Relaxed surfaces of Al3Te3Sb (P-3m1)

Miller indices refer to the conventional cell with roughly a = 8.4 Å, c = 7.1 Å. A slab's termination, or an adsorbate's site, needn't be the most stable one. Unless it was free, the lattice is the bulk crystal's, which may come from another functional.

A (0001) slab (12 Al, 4 Sb and 12 Te atoms), relaxed in r2SCAN+rVV10:
28
Lattice="8.4387 0 0 -4.2193 7.3081 0 0 0 26.3909" pbc="T T F"
Sb 0 4.872 7.073
Te 2.244 1.295 7.82
Te 6.195 1.295 7.82
Te 4.219 4.717 7.82
Al 0 2.588 8.417
Al -1.978 6.014 8.417
Al 1.978 6.014 8.417
Al 2.24 1.293 10.511
Al 6.199 1.293 10.511
Al 4.219 4.722 10.511
Te 0 2.589 11.113
Te -1.977 6.014 11.113
Te 1.977 6.014 11.113
Sb 4.219 2.436 11.849
Sb 0 4.872 14.542
Te 2.242 1.295 15.278
Te 6.196 1.295 15.278
Te 4.219 4.719 15.278
Al 0 2.587 15.88
Al -1.979 6.015 15.88
Al 1.979 6.015 15.88
Al 2.241 1.294 17.974
Al 6.198 1.294 17.974
Al 4.219 4.721 17.974
Te 0 2.591 18.571
Te -1.976 6.013 18.571
Te 1.976 6.013 18.571
Sb 4.219 2.436 19.318
